Relaxed structures: P63mc CdS(10-10) on Pnma SnSe(100)

2 cells of CdS(10-10) on 3 of SnSe(100), with [1-210] along [010]; the film is strained by +2.2% and −0.9% in the plane and −0.4% along its normal. The learned potential PET-MAD placed the film on the substrate, for up to three pairs of terminations. DFT then relaxed up to 6 Å on each side of the interface, with the rest of the substrate held and the rest of the film rigid, and the same atoms of each slab alone.

The interface (24 Cd, 24 S, 24 Se and 24 Sn atoms), relaxed in r2SCAN+rVV10:
96
Lattice="4.1122 0 0 0 13.8242 0 0 0 56" pbc="T T F"
Sn 3.068 4.126 6.926
Sn 3.068 8.734 6.926
Sn 3.068 13.342 6.926
Se 1.012 2.27 7.231
Se 1.012 6.878 7.231
Se 1.012 11.486 7.231
Se 3.067 4.575 9.628
Se 3.067 9.184 9.628
Se 3.067 13.792 9.628
Sn 1.01 1.81 9.931
Sn 1.01 6.418 9.931
Sn 1.01 11.026 9.931
Sn 3.084 2.869 12.69
Sn 3.084 7.477 12.69
Sn 3.084 12.085 12.69
Se 1.028 0.089 13.025
Se 1.028 4.697 13.025
Se 1.028 9.305 13.025
Se 3.084 2.393 15.415
Se 3.084 7.001 15.415
Se 3.084 11.609 15.415
Sn 1.028 0.565 15.75
Sn 1.028 5.173 15.75
Sn 1.028 9.781 15.75
Sn 3.084 4.043 18.433
Sn 3.084 8.651 18.433
Sn 3.084 13.259 18.433
Se 1.028 2.216 18.768
Se 1.028 6.824 18.768
Se 1.028 11.432 18.768
Se 3.084 4.519 21.158
Se 3.084 9.128 21.158
Se 3.084 13.736 21.158
Sn 1.028 1.739 21.493
Sn 1.028 6.347 21.493
Sn 1.028 10.955 21.493
Sn 3.091 7.651 23.998
Sn 3.093 2.706 24.345
Se 1.034 9.444 24.287
Se 1.037 4.612 24.611
Sn 3.095 12.141 24.56
Se 1.038 0.156 24.872
Se 3.094 7.145 26.847
Se 3.092 2.529 27.081
Sn 1.038 5.387 27.126
Sn 1.039 9.569 27.229
Se 3.096 11.516 27.287
Sn 1.036 0.817 27.665
Cd 1.019 12.149 29.815
S 1.031 2.457 30.019
Cd 1.032 4.943 29.999
S 1.031 9.611 29.988
S 3.088 6.051 31.009
Cd 3.087 8.629 31.042
S 3.077 12.967 31.054
Cd 3.087 1.683 31.211
Cd 3.087 5.2 33.426
Cd 3.087 12.036 33.439
S 3.087 2.65 33.533
S 3.087 9.487 33.452
Cd 1.03 1.707 34.637
S 1.031 6.046 34.64
Cd 1.03 8.619 34.637
S 1.031 12.958 34.64
S 1.031 2.592 37.019
Cd 1.031 5.164 37.02
S 1.031 9.504 37.019
Cd 1.031 12.076 37.02
Cd 3.087 1.707 38.216
S 3.087 6.046 38.219
Cd 3.087 8.619 38.216
S 3.087 12.958 38.219
S 3.087 2.592 40.597
Cd 3.087 5.164 40.599
S 3.087 9.504 40.597
Cd 3.087 12.076 40.599
Cd 1.03 1.707 41.794
S 1.031 6.046 41.797
Cd 1.03 8.619 41.794
S 1.031 12.958 41.797
S 1.031 2.592 44.176
Cd 1.031 5.164 44.177
S 1.031 9.504 44.176
Cd 1.031 12.076 44.177
Cd 3.087 1.646 45.299
Cd 3.087 8.559 45.299
S 3.087 6.009 45.4
S 3.087 12.921 45.4
S 3.088 2.504 47.717
S 3.088 9.416 47.717
Cd 3.09 5.114 47.841
Cd 3.09 12.026 47.841
Cd 1.031 1.213 48.329
Cd 1.031 8.125 48.329
S 1.034 5.835 49.072
S 1.034 12.747 49.072

The strained slab of P63mc CdS(10-10) alone (24 Cd and 24 S atoms), relaxed in r2SCAN+rVV10:
48
Lattice="4.1122 0 0 0 13.8242 0 0 0 33.6" pbc="T T F"
S 1.03 2.403 7.136
S 1.031 9.314 7.138
Cd 1.035 4.694 7.879
Cd 1.036 11.606 7.878
Cd 3.087 1.675 8.363
Cd 3.087 8.587 8.363
S 3.09 5.979 8.494
S 3.09 12.891 8.493
S 3.088 2.562 10.811
S 3.087 9.475 10.812
Cd 3.088 5.111 10.906
Cd 3.088 12.024 10.907
Cd 1.031 1.718 12.03
S 1.031 6.057 12.032
Cd 1.031 8.63 12.03
S 1.031 12.969 12.032
S 1.032 2.603 14.411
Cd 1.032 5.174 14.412
S 1.032 9.515 14.411
Cd 1.032 12.086 14.412
Cd 3.087 1.718 15.608
S 3.087 6.057 15.611
Cd 3.087 8.63 15.608
S 3.087 12.969 15.611
S 3.088 2.603 17.989
Cd 3.088 5.174 17.991
S 3.088 9.515 17.989
Cd 3.088 12.086 17.991
Cd 1.031 1.718 19.187
S 1.031 6.057 19.189
Cd 1.031 8.63 19.187
S 1.031 12.969 19.189
S 1.032 2.603 21.568
Cd 1.032 5.174 21.569
S 1.032 9.515 21.568
Cd 1.032 12.086 21.569
Cd 3.088 1.657 22.691
Cd 3.088 8.569 22.691
S 3.088 6.019 22.792
S 3.088 12.931 22.792
S 3.088 2.515 25.11
S 3.088 9.427 25.11
Cd 3.091 5.124 25.233
Cd 3.091 12.037 25.233
Cd 1.032 1.224 25.721
Cd 1.032 8.136 25.721
S 1.035 5.845 26.464
S 1.035 12.757 26.464
